Relaxed structures from a DFT study of P on S's site in free-standing monolayer GaS

They can include metastable forms and reference structures, such as a clean host or a free molecule. Learned potentials proposed many of the starting structures, and made any amorphous part.

A slab (Ga72PS71, charge -1), relaxed in rev-vdW-DF2:
144
Lattice="21.6599 0 0 -10.83 18.7581 0 0 0 21" pbc="T T F"
S 7.216 2.083 8.037
S 10.83 2.083 8.031
S 14.444 2.083 8.037
S 5.408 5.206 8.039
S 9.023 5.209 8.03
S 12.638 5.209 8.031
S 16.252 5.206 8.039
S -3.606 8.334 8.036
S 0 8.33 8.047
S 3.606 8.334 8.035
S 7.218 8.335 8.029
S 10.83 8.337 8.027
S 14.442 8.335 8.03
S -5.414 11.464 8.03
S -1.804 11.462 8.035
S 1.804 11.462 8.035
S 5.414 11.464 8.029
S 9.025 11.466 8.03
S 12.635 11.466 8.03
S -7.22 14.594 8.035
S -3.611 14.591 8.035
S 0 14.59 8.034
S 3.611 14.591 8.035
S 7.221 14.594 8.037
S 10.83 14.598 8.039
S -5.421 17.72 8.05
S -1.806 17.716 8.035
S 1.807 17.716 8.036
S 5.422 17.72 8.049
S 0 2.084 8.123
S 3.594 2.086 8.065
S 18.067 2.086 8.069
S -1.798 5.195 8.069
S 1.798 5.196 8.071
S -9.035 17.729 8.071
S 9.034 17.729 8.068
Ga 7.215 0.001 9.131
Ga 10.83 0 9.124
Ga 14.446 0.001 9.132
Ga 5.4 3.118 9.138
Ga 9.021 3.123 9.122
Ga 12.64 3.123 9.122
Ga 16.26 3.118 9.138
Ga -3.596 6.244 9.138
Ga 3.598 6.245 9.138
Ga 7.211 6.247 9.122
Ga 14.45 6.247 9.123
Ga 10.83 6.25 9.118
Ga -5.409 9.377 9.121
Ga -1.802 9.373 9.131
Ga 1.803 9.373 9.131
Ga 5.41 9.377 9.121
Ga 9.023 9.38 9.118
Ga 12.637 9.38 9.118
Ga -7.219 12.511 9.121
Ga -3.61 12.506 9.123
Ga 0 12.504 9.125
Ga 3.61 12.506 9.123
Ga 7.219 12.51 9.121
Ga 10.83 12.516 9.122
Ga -9.025 15.648 9.138
Ga -5.419 15.636 9.131
Ga -1.806 15.633 9.126
Ga 1.806 15.633 9.126
Ga 5.419 15.636 9.131
Ga 9.025 15.648 9.138
Ga 3.598 0.008 9.161
Ga 18.061 0.007 9.161
Ga 1.805 3.125 9.249
Ga -0.001 6.241 9.161
Ga -0.002 0.004 9.252
Ga -1.801 3.125 9.252
Ga 3.603 0.007 11.624
Ga 7.219 0 11.591
Ga 10.83 -0.001 11.584
Ga 14.441 0.001 11.592
Ga 18.06 0.002 11.624
Ga 5.405 3.117 11.596
Ga 9.024 3.123 11.581
Ga 12.636 3.123 11.581
Ga 16.255 3.118 11.595
Ga -3.597 6.249 11.595
Ga 0 6.244 11.624
Ga 3.596 6.248 11.595
Ga 7.212 6.248 11.581
Ga 14.448 6.248 11.582
Ga 10.83 6.251 11.577
Ga -5.412 9.38 11.58
Ga -1.804 9.378 11.591
Ga 1.804 9.377 11.591
Ga 5.411 9.38 11.579
Ga 9.023 9.38 11.577
Ga 12.636 9.38 11.577
Ga -7.217 12.508 11.58
Ga -3.61 12.506 11.583
Ga 0 12.505 11.585
Ga 3.609 12.506 11.583
Ga 7.217 12.507 11.58
Ga 10.83 12.514 11.582
Ga -9.021 15.643 11.595
Ga -5.416 15.632 11.591
Ga -1.805 15.632 11.585
Ga 1.805 15.632 11.585
Ga 5.416 15.632 11.591
Ga 9.022 15.644 11.595
Ga 0 0.112 11.727
Ga -1.709 3.07 11.726
Ga 1.705 3.066 11.723
S 3.649 2.081 12.713
S 7.234 2.085 12.679
S 10.83 2.084 12.673
S 14.426 2.085 12.679
S 18.011 2.081 12.71
S -1.822 5.246 12.711
S 1.821 5.245 12.708
S 5.419 5.213 12.678
S 9.027 5.211 12.668
S 12.634 5.211 12.669
S 16.241 5.213 12.679
S -3.618 8.349 12.679
S 3.618 8.35 12.678
S 7.221 8.338 12.667
S 10.83 8.337 12.667
S 14.439 8.338 12.668
S 0 8.356 12.689
S -5.415 11.463 12.672
S -1.806 11.469 12.676
S 1.805 11.469 12.676
S 5.415 11.463 12.672
S 9.024 11.461 12.668
S 12.635 11.461 12.668
S -7.213 14.576 12.68
S -3.606 14.586 12.676
S 0 14.59 12.676
S 3.606 14.586 12.677
S 7.213 14.576 12.679
S 10.83 14.585 12.679
S -9.002 17.684 12.709
S -5.399 17.707 12.687
S -1.8 17.714 12.677
S 1.8 17.714 12.677
S 5.399 17.707 12.688
S 9.002 17.683 12.712
P -0.001 2.084 12.973
